Relaxed structures from a DFT study of rutile TiO2 with 2 Ga for Ti and 1 O vacancy in 8 formula units; lowest arrangement found, (001) film at -2% biaxial strain

They can include metastable forms, forms that only their symmetry keeps from distorting, and reference structures, such as a clean host or a free molecule. Many lattices were held, and may come from another functional. Learned potentials proposed many of the starting structures, and made any amorphous part.

A crystal, started in the rutile structure (2 Ga, 15 O and 6 Ti atoms), relaxed in PBEsol while clamped as a (001) film:
23
Lattice="4.5765 4.5798 0.0152 4.4248 -4.4281 -0.0019 -4.4999 -0.079 -6.0316" pbc="T T T"
Ti 2.246 2.278 -4.698
O 0.837 -0.871 -4.551
O 3.629 0.97 -4.574
O 0.919 3.679 -4.573
O -0.907 0.877 -4.543
Ga 2.316 -2.078 -4.389
O 1.404 1.449 -3.068
O 3.207 3.259 -3.111
O 1.308 -3.07 -3.008
Ti 0.123 0.069 -3.037
Ti 4.583 0.171 -3.048
O 3.145 -1.222 -2.944
Ti 2.403 2.465 -1.774
Ti 2.283 -2.151 -1.573
O 3.562 -3.541 -1.501
O 0.838 -0.819 -1.501
O 5.337 -0.799 -1.521
O 3.574 0.963 -1.517
O 7.4 -1.405 -0.045
O 3.09 -1.281 -0.037
Ga 8.721 -0.077 -0.011
Ti 4.443 0.129 -0.005
O 5.863 1.491 -0.042

A crystal, started in the rutile structure (Ga2Ti6O15), relaxed in r2SCAN+rVV10 while clamped as a (001) film:
{"group": "Cm", "cell": {"a": 13.669, "b": 6.247, "c": 6.45, "beta": 117.97}, "sites": [["Ga", "2a", 0.3599, 0.5, 0.3395], ["Ga", "2a", 0.4972, 0.5, 0.0552], ["O", "2a", 0.2408, 0.5, 0.036], ["O", "2a", 0.2443, 0.5, 0.4416], ["O", "2a", 0.2508, 0, 0.9445], ["O", "2a", 0.2533, 0, 0.5524], ["O", "2a", 0.4986, 0, 0.8056], ["O", "2a", 0.4992, 0.5, 0.3469], ["O", "2a", 0.4994, 0, 0.201], ["O", "4b", 0.1193, 0.1924, 0.1205], ["O", "4b", 0.1216, 0.3006, 0.6316], ["O", "4b", 0.3724, 0.1981, 0.3814], ["O", "4b", 0.376, 0.3063, 0.8766], ["Ti", "2a", 0.1257, 0.5, 0.1174], ["Ti", "2a", 0.1417, 0, 0.6157], ["Ti", "2a", 0.247, 0, 0.2315], ["Ti", "2a", 0.2491, 0.5, 0.7364], ["Ti", "2a", 0.385, 0, 0.8945], ["Ti", "2a", 0.4956, 0, 0.5015]]}

A crystal, started in the rutile structure (Ga2Ti6O15), relaxed in LDA while clamped as a (001) film:
{"group": "Cm", "cell": {"a": 13.557, "b": 6.204, "c": 6.407, "beta": 118.05}, "sites": [["Ga", "2a", 0.3593, 0.5, 0.3385], ["Ga", "2a", 0.4971, 0.5, 0.0565], ["O", "2a", 0.2399, 0.5, 0.034], ["O", "2a", 0.2445, 0.5, 0.4416], ["O", "2a", 0.2502, 0, 0.9427], ["O", "2a", 0.255, 0, 0.5531], ["O", "2a", 0.4985, 0, 0.8052], ["O", "2a", 0.4991, 0.5, 0.3483], ["O", "2a", 0.5, 0, 0.2017], ["O", "4b", 0.1195, 0.1925, 0.1224], ["O", "4b", 0.1216, 0.3006, 0.6309], ["O", "4b", 0.3722, 0.1978, 0.3804], ["O", "4b", 0.3756, 0.3061, 0.8777], ["Ti", "2a", 0.1254, 0.5, 0.1174], ["Ti", "2a", 0.1426, 0, 0.6151], ["Ti", "2a", 0.2473, 0, 0.2314], ["Ti", "2a", 0.2485, 0.5, 0.7358], ["Ti", "2a", 0.3851, 0, 0.8945], ["Ti", "2a", 0.4959, 0, 0.5012]]}
